Relaxed crystal structures

Ti5Sn3 (P63/mcm), relaxed in LDA:
{"group": "P6_3/mcm", "cell": {"a": 7.903, "c": 5.316}, "sites": [["Ti", "4d", "1/3", "2/3", 0], ["Ti", "6g", 0.2436, 0, 0.25], ["Sn", "6g", 0.6089, 0, 0.25]]}

ScZrSb (P4/nmm), no spin, relaxed in r2SCAN:
{"group": "P4/nmm", "origin": 2, "cell": {"a": 4.211, "c": 7.868}, "sites": [["Sc", "2c", 0.25, 0.25, 0.3466], ["Zr", "2a", 0.75, 0.25, 0], ["Sb", "2c", 0.25, 0.25, 0.7205]]}

ScSb (Fm-3m), no spin, relaxed in r2SCAN:
{"group": "Fm-3m", "cell": {"a": 5.882}, "sites": [["Sc", "4a", 0, 0, 0], ["Sb", "4b", 0.5, 0.5, 0.5]]}
